Relaxed structures from a DFT study of SiH3N(CH3)2 adsorbed on Co/Si-terminated CoSi(100)

They can include metastable forms and reference structures, such as a clean host or a free molecule. Learned potentials proposed many of the starting structures, and made any amorphous part.

A slab (C2Co48H9NSi49), relaxed in rev-vdW-DF2 with the first 48 atoms held:
109
Lattice="12.4992 0 0 -3.1248 9.3744 0 0 0 25" pbc="T T F"
Co 0 2.219 6
Co 6.25 2.219 6
Co 3.125 5.344 6
Co 9.374 5.344 6
Co 0 8.469 6
Co 6.25 8.469 6
Si 0.983 0 6.055
Si 7.232 0 6.055
Si 4.107 3.125 6.055
Si 10.357 3.125 6.055
Si 0.983 6.25 6.055
Si 7.232 6.25 6.055
Si 4.687 0.58 6.874
Si 10.937 0.58 6.874
Co 2.468 1.562 6.929
Co 8.718 1.562 6.929
Si 1.562 3.704 6.874
Si 7.812 3.704 6.874
Co -0.657 4.687 6.929
Co 5.593 4.687 6.929
Si -1.562 6.829 6.874
Si 4.687 6.829 6.874
Co 2.468 7.812 6.929
Co 8.718 7.812 6.929
Co 4.687 2.468 8.21
Co 10.937 2.468 8.21
Co 1.562 5.593 8.21
Co 7.812 5.593 8.21
Co -1.562 8.718 8.21
Co 4.687 8.718 8.21
Si 0.58 1.562 8.264
Si 6.829 1.562 8.264
Si 3.704 4.687 8.264
Si 9.954 4.687 8.264
Si 0.58 7.812 8.264
Si 6.829 7.812 8.264
Co 5.344 0 9.139
Co 11.594 0 9.139
Si 3.125 0.983 9.084
Si 9.374 0.983 9.084
Co 2.219 3.125 9.139
Co 8.469 3.125 9.139
Si 0 4.107 9.084
Si 6.25 4.107 9.084
Co -0.906 6.25 9.139
Co 5.344 6.25 9.139
Si 3.125 7.232 9.084
Si 9.374 7.232 9.084
Co 0.009 2.214 10.427
Co 6.26 2.215 10.421
Co 9.384 5.343 10.423
Co 3.139 5.355 10.429
Co 0.011 8.47 10.421
Co 6.268 8.464 10.422
Si 0.984 0 10.497
Si 7.235 0.003 10.49
Si 4.104 3.117 10.497
Si 10.355 3.124 10.495
Si 7.235 6.248 10.496
Si 0.985 6.256 10.494
Si 4.696 0.566 11.313
Si 10.941 0.571 11.306
Co 2.476 1.537 11.316
Co 8.735 1.535 11.305
Si 1.558 3.707 11.287
Si 7.818 3.692 11.299
Co 5.609 4.647 11.312
Co -0.647 4.668 11.303
Si -1.558 6.824 11.301
Si 4.709 6.81 11.302
Co 8.744 7.79 11.313
Co 2.477 7.813 11.353
Co 4.7 2.433 12.609
Co 10.98 2.492 12.613
Co 1.618 5.626 12.608
Co 7.857 5.605 12.612
Co 4.75 8.72 12.589
Co -1.497 8.754 12.622
Si 0.605 1.555 12.847
Si 0.606 7.812 12.814
Si 6.869 7.792 12.848
Si 6.858 1.531 12.855
Si 3.751 4.657 12.854
Si 9.988 4.674 12.864
Co 2.195 3.112 13.367
Co 8.456 3.069 13.397
Co -0.912 6.213 13.403
Co 5.359 6.181 13.404
Co 8.463 9.325 13.413
Si 9.467 0.949 13.473
Si 6.34 4.038 13.466
Si 0.092 4.091 13.459
Si 3.259 7.155 13.483
Si 9.474 7.197 13.464
Co 2.294 9.256 13.534
Si 3.159 0.967 13.583
H 5.894 0.586 14.77
Si 1.422 8.813 15.526
N 3.177 0.729 15.565
H 4.572 2.328 15.746
H 0.63 7.548 15.737
H -1.562 8.737 15.715
H 1.137 1.066 16.05
H 2.867 2.783 16.019
C 1.906 0.289 16.189
C 3.624 1.999 16.195
H 2.126 9.04 16.834
H 2.064 0.118 17.267
H 3.757 1.85 17.277

A slab (C2Co48H9NSi49), relaxed in rev-vdW-DF2 with the first 48 atoms held:
109
Lattice="12.4992 0 0 -3.1248 9.3744 0 0 0 25" pbc="T T F"
Co 0 2.219 6
Co 6.25 2.219 6
Co 3.125 5.344 6
Co 9.374 5.344 6
Co 0 8.469 6
Co 6.25 8.469 6
Si 0.983 0 6.055
Si 7.232 0 6.055
Si 4.107 3.125 6.055
Si 10.357 3.125 6.055
Si 0.983 6.25 6.055
Si 7.232 6.25 6.055
Si 4.687 0.58 6.874
Si 10.937 0.58 6.874
Co 2.468 1.562 6.929
Co 8.718 1.562 6.929
Si 1.562 3.704 6.874
Si 7.812 3.704 6.874
Co -0.657 4.687 6.929
Co 5.593 4.687 6.929
Si -1.562 6.829 6.874
Si 4.687 6.829 6.874
Co 2.468 7.812 6.929
Co 8.718 7.812 6.929
Co 4.687 2.468 8.21
Co 10.937 2.468 8.21
Co 1.562 5.593 8.21
Co 7.812 5.593 8.21
Co -1.562 8.718 8.21
Co 4.687 8.718 8.21
Si 0.58 1.562 8.264
Si 6.829 1.562 8.264
Si 3.704 4.687 8.264
Si 9.954 4.687 8.264
Si 0.58 7.812 8.264
Si 6.829 7.812 8.264
Co 5.344 0 9.139
Co 11.594 0 9.139
Si 3.125 0.983 9.084
Si 9.374 0.983 9.084
Co 2.219 3.125 9.139
Co 8.469 3.125 9.139
Si 0 4.107 9.084
Si 6.25 4.107 9.084
Co -0.906 6.25 9.139
Co 5.344 6.25 9.139
Si 3.125 7.232 9.084
Si 9.374 7.232 9.084
Co 0.01 2.219 10.425
Co 6.262 2.228 10.431
Co 3.139 5.349 10.422
Co 9.393 5.338 10.422
Co 0.011 8.462 10.427
Co 6.257 8.463 10.424
Si 0.981 -0.001 10.491
Si 4.108 3.136 10.499
Si 10.358 3.124 10.496
Si 0.986 6.248 10.495
Si 7.235 6.251 10.488
Si 4.103 9.365 10.501
Si 4.684 0.586 11.286
Si 10.941 0.571 11.298
Co 2.476 1.543 11.298
Co 8.732 1.524 11.312
Si 1.571 3.701 11.3
Si 7.832 3.689 11.297
Co -0.632 4.666 11.312
Si -1.556 6.82 11.305
Si 4.7 6.814 11.314
Co 2.482 7.782 11.326
Co 8.736 7.787 11.303
Co 5.595 4.689 11.351
Co 4.732 2.505 12.619
Co 10.975 2.482 12.612
Co 1.63 5.619 12.615
Co 7.875 5.603 12.587
Co -1.524 8.743 12.61
Co 4.701 8.683 12.624
Si 6.875 1.528 12.85
Si 0.598 7.801 12.828
Si 6.853 7.802 12.812
Si 0.605 1.548 12.854
Si 3.749 4.688 12.891
Si 9.992 4.671 12.851
Si 3.205 0.96 13.445
Co 2.209 3.083 13.401
Co 8.473 3.066 13.401
Co -0.906 6.2 13.415
Co 8.451 9.32 13.401
Co 2.192 9.358 13.357
Si 9.456 0.923 13.473
Si 6.373 4.018 13.458
Si 0.095 4.071 13.461
Si 9.47 7.197 13.47
Co 5.442 6.148 13.554
Si 3.169 7.182 13.569
H 6.357 6.097 14.765
N 3.04 7.09 15.542
Si 4.876 6.652 15.638
H 2.463 5.049 15.684
H 3.28 9.197 15.687
H 1.126 6.217 15.832
H 1.608 8.595 15.976
C 2.177 6.024 16.102
C 2.679 8.395 16.145
H 5.445 7.895 16.25
H 4.853 5.601 16.708
H 2.288 5.999 17.198
H 2.877 8.381 17.229

A slab (C2Co48H9NSi49), relaxed in rev-vdW-DF2 with the first 48 atoms held:
109
Lattice="12.4992 0 0 -3.1248 9.3744 0 0 0 25" pbc="T T F"
Co 0 2.219 6
Co 6.25 2.219 6
Co 3.125 5.344 6
Co 9.374 5.344 6
Co 0 8.469 6
Co 6.25 8.469 6
Si 0.983 0 6.055
Si 7.232 0 6.055
Si 4.107 3.125 6.055
Si 10.357 3.125 6.055
Si 0.983 6.25 6.055
Si 7.232 6.25 6.055
Si 4.687 0.58 6.874
Si 10.937 0.58 6.874
Co 2.468 1.562 6.929
Co 8.718 1.562 6.929
Si 1.562 3.704 6.874
Si 7.812 3.704 6.874
Co -0.657 4.687 6.929
Co 5.593 4.687 6.929
Si -1.562 6.829 6.874
Si 4.687 6.829 6.874
Co 2.468 7.812 6.929
Co 8.718 7.812 6.929
Co 4.687 2.468 8.21
Co 10.937 2.468 8.21
Co 1.562 5.593 8.21
Co 7.812 5.593 8.21
Co -1.562 8.718 8.21
Co 4.687 8.718 8.21
Si 0.58 1.562 8.264
Si 6.829 1.562 8.264
Si 3.704 4.687 8.264
Si 9.954 4.687 8.264
Si 0.58 7.812 8.264
Si 6.829 7.812 8.264
Co 5.344 0 9.139
Co 11.594 0 9.139
Si 3.125 0.983 9.084
Si 9.374 0.983 9.084
Co 2.219 3.125 9.139
Co 8.469 3.125 9.139
Si 0 4.107 9.084
Si 6.25 4.107 9.084
Co -0.906 6.25 9.139
Co 5.344 6.25 9.139
Si 3.125 7.232 9.084
Si 9.374 7.232 9.084
Co 0.014 2.224 10.422
Co 6.269 2.214 10.422
Co 3.133 5.338 10.424
Co 9.385 5.338 10.427
Co 0.013 8.478 10.431
Co 6.26 8.469 10.425
Si 0.983 0.012 10.499
Si 7.234 -0.001 10.496
Si 4.11 3.127 10.488
Si 10.361 3.123 10.495
Si 0.979 6.241 10.501
Si 7.231 6.249 10.491
Si 4.708 0.565 11.297
Si 10.946 0.577 11.3
Co 8.742 1.541 11.312
Si 1.575 3.69 11.314
Si 7.818 3.695 11.305
Co -0.643 4.657 11.326
Co 5.611 4.662 11.303
Si -1.566 6.836 11.285
Si 4.692 6.82 11.299
Co 2.483 7.773 11.312
Co 8.726 7.793 11.298
Co 2.47 1.565 11.351
Co 4.75 2.479 12.587
Co 11.005 2.495 12.616
Co 1.576 5.559 12.624
Co 7.851 5.619 12.61
Co 4.726 8.732 12.612
Co -1.518 8.755 12.619
Si 3.728 4.678 12.812
Si 9.973 4.677 12.828
Si 0.625 7.778 12.848
Si 6.868 1.547 12.851
Si 0.624 1.563 12.892
Si 6.855 7.798 12.854
Co 8.468 3.076 13.415
Co -0.933 6.234 13.356
Co 5.326 6.195 13.401
Si 9.455 7.209 13.445
Co 2.224 9.316 13.4
Co 8.459 9.333 13.401
Si 3.249 0.893 13.457
Si 9.47 0.946 13.461
Si 6.346 4.073 13.47
Si 3.206 7.173 13.473
Co 2.317 3.022 13.554
Si 0.046 4.059 13.569
H 3.233 2.97 14.765
N -0.081 3.973 15.543
Si 1.75 3.513 15.64
H 11.807 1.942 15.689
H 0.203 6.074 15.691
H 10.49 3.133 15.833
H -1.485 5.508 15.962
C -0.962 2.923 16.104
C -0.42 5.286 16.142
H 2.328 4.743 16.269
H 1.712 2.449 16.697
H -0.853 2.899 17.2
H -0.234 5.267 17.228

A slab (C2Co48H9NSi49), relaxed in rev-vdW-DF2 with the first 48 atoms held:
109
Lattice="12.4992 0 0 -3.1248 9.3744 0 0 0 25" pbc="T T F"
Co 0 2.219 6
Co 6.25 2.219 6
Co 3.125 5.344 6
Co 9.374 5.344 6
Co 0 8.469 6
Co 6.25 8.469 6
Si 0.983 0 6.055
Si 7.232 0 6.055
Si 4.107 3.125 6.055
Si 10.357 3.125 6.055
Si 0.983 6.25 6.055
Si 7.232 6.25 6.055
Si 4.687 0.58 6.874
Si 10.937 0.58 6.874
Co 2.468 1.562 6.929
Co 8.718 1.562 6.929
Si 1.562 3.704 6.874
Si 7.812 3.704 6.874
Co -0.657 4.687 6.929
Co 5.593 4.687 6.929
Si -1.562 6.829 6.874
Si 4.687 6.829 6.874
Co 2.468 7.812 6.929
Co 8.718 7.812 6.929
Co 4.687 2.468 8.21
Co 10.937 2.468 8.21
Co 1.562 5.593 8.21
Co 7.812 5.593 8.21
Co -1.562 8.718 8.21
Co 4.687 8.718 8.21
Si 0.58 1.562 8.264
Si 6.829 1.562 8.264
Si 3.704 4.687 8.264
Si 9.954 4.687 8.264
Si 0.58 7.812 8.264
Si 6.829 7.812 8.264
Co 5.344 0 9.139
Co 11.594 0 9.139
Si 3.125 0.983 9.084
Si 9.374 0.983 9.084
Co 2.219 3.125 9.139
Co 8.469 3.125 9.139
Si 0 4.107 9.084
Si 6.25 4.107 9.084
Co -0.906 6.25 9.139
Co 5.344 6.25 9.139
Si 3.125 7.232 9.084
Si 9.374 7.232 9.084
Co 0.019 2.213 10.419
Co 6.257 2.215 10.424
Co 3.136 5.333 10.428
Co 9.386 5.359 10.432
Co 0.01 8.464 10.427
Co 6.269 8.47 10.431
Si 4.109 3.116 10.5
Si 10.361 3.143 10.466
Si 0.982 6.248 10.492
Si 7.238 6.255 10.502
Si -2.135 9.371 10.49
Si 4.103 9.368 10.489
Si 4.696 0.568 11.307
Si 10.973 0.576 11.29
Co 2.494 1.533 11.314
Co 8.696 1.583 11.308
Si 1.566 3.691 11.303
Si 7.829 3.698 11.312
Co 5.618 4.648 11.317
Co -0.645 4.669 11.297
Si -1.562 6.827 11.317
Si 4.697 6.797 11.304
Co 2.484 7.779 11.313
Co 8.721 7.824 11.366
Co 4.749 2.487 12.636
Co 10.975 2.485 12.553
Co 1.598 5.609 12.609
Co 7.856 5.569 12.624
Co -1.531 8.744 12.621
Co 4.713 8.695 12.602
Si 0.586 1.534 12.808
Si 3.717 4.661 12.838
Si 9.987 4.663 12.846
Si 0.599 7.792 12.845
Si 6.86 1.539 12.878
Si 6.875 7.738 12.857
Si 9.407 0.84 13.292
Co 2.192 3.066 13.411
Co -0.933 6.202 13.419
Co 5.343 6.163 13.423
Co 2.209 9.313 13.405
Si 3.217 0.941 13.479
Si 6.355 4.043 13.481
Si 0.08 4.071 13.459
Si 3.208 7.168 13.479
Si 9.453 7.22 13.523
Co 8.597 2.954 13.606
Co 8.39 9.353 13.564
H 8.379 3.456 15.012
Si 9.878 2.263 15.425
N 11.059 0.694 15.475
H 0.347 1.842 15.654
H 10.86 3.33 15.802
H 6.308 8.713 15.78
C -0.194 1.054 16.195
H 0.455 0.167 16.268
H 7.908 8.098 16.274
C 7.263 8.989 16.25
H 9.102 1.914 16.663
H -0.426 1.417 17.214
H 7.062 9.322 17.283

A slab (C2Co48H9NSi49), relaxed in rev-vdW-DF2 with the first 48 atoms held:
109
Lattice="12.4992 0 0 -3.1248 9.3744 0 0 0 25" pbc="T T F"
Co 0 2.219 6
Co 6.25 2.219 6
Co 3.125 5.344 6
Co 9.374 5.344 6
Co 0 8.469 6
Co 6.25 8.469 6
Si 0.983 0 6.055
Si 7.232 0 6.055
Si 4.107 3.125 6.055
Si 10.357 3.125 6.055
Si 0.983 6.25 6.055
Si 7.232 6.25 6.055
Si 4.687 0.58 6.874
Si 10.937 0.58 6.874
Co 2.468 1.562 6.929
Co 8.718 1.562 6.929
Si 1.562 3.704 6.874
Si 7.812 3.704 6.874
Co -0.657 4.687 6.929
Co 5.593 4.687 6.929
Si -1.562 6.829 6.874
Si 4.687 6.829 6.874
Co 2.468 7.812 6.929
Co 8.718 7.812 6.929
Co 4.687 2.468 8.21
Co 10.937 2.468 8.21
Co 1.562 5.593 8.21
Co 7.812 5.593 8.21
Co -1.562 8.718 8.21
Co 4.687 8.718 8.21
Si 0.58 1.562 8.264
Si 6.829 1.562 8.264
Si 3.704 4.687 8.264
Si 9.954 4.687 8.264
Si 0.58 7.812 8.264
Si 6.829 7.812 8.264
Co 5.344 0 9.139
Co 11.594 0 9.139
Si 3.125 0.983 9.084
Si 9.374 0.983 9.084
Co 2.219 3.125 9.139
Co 8.469 3.125 9.139
Si 0 4.107 9.084
Si 6.25 4.107 9.084
Co -0.906 6.25 9.139
Co 5.344 6.25 9.139
Si 3.125 7.232 9.084
Si 9.374 7.232 9.084
Co 0.031 2.223 10.42
Co 6.262 2.218 10.422
Co 3.14 5.335 10.428
Co 9.381 5.342 10.405
Co 0.014 8.46 10.428
Co 6.255 8.478 10.427
Si 7.229 0.01 10.511
Si 4.115 3.117 10.505
Si 10.368 3.115 10.468
Si 0.986 6.254 10.501
Si 7.224 6.258 10.471
Si -2.135 9.369 10.492
Si 4.699 0.56 11.311
Si 10.936 0.565 11.304
Co 2.496 1.518 11.317
Si 1.595 3.689 11.294
Si 7.808 3.695 11.314
Co -0.644 4.685 11.332
Co 5.612 4.659 11.326
Si -1.548 6.818 11.316
Si 4.687 6.819 11.309
Co 2.478 7.781 11.32
Co 8.723 7.802 11.282
Co 8.72 1.572 11.35
Co 4.763 2.478 12.627
Co 11.004 2.463 12.562
Co 1.6 5.595 12.621
Co 7.839 5.641 12.567
Co -1.531 8.685 12.619
Co 4.727 8.739 12.623
Si 9.949 4.66 12.662
Si 0.624 1.513 12.84
Si 6.844 7.817 12.837
Si 6.896 1.56 12.928
Si 3.74 4.663 12.863
Si 0.586 7.737 12.931
Co 2.236 3.047 13.393
Si 0.124 3.988 13.427
Co 5.342 6.194 13.42
Si 9.379 7.22 13.437
Co 2.207 9.313 13.406
Co 8.444 9.34 13.426
Si 3.233 0.915 13.47
Si 9.468 0.984 13.519
Co 8.552 3.127 13.517
Si 6.383 4.09 13.502
Si 3.214 7.19 13.48
Co -0.978 6.04 13.609
H 9.2 3.76 14.883
H -0.795 6.378 15.106
Si 10.403 5.061 15.283
H 9.238 5.817 15.857
H 0.658 4.691 16.157
H 0.377 2.966 16.545
N -1.351 4.212 16.583
C 0.073 4.004 16.783
H 10.444 2.315 17.229
H 9.255 3.641 17.323
C 10.317 3.392 17.453
H 0.333 4.199 17.839
H 10.589 3.559 18.509
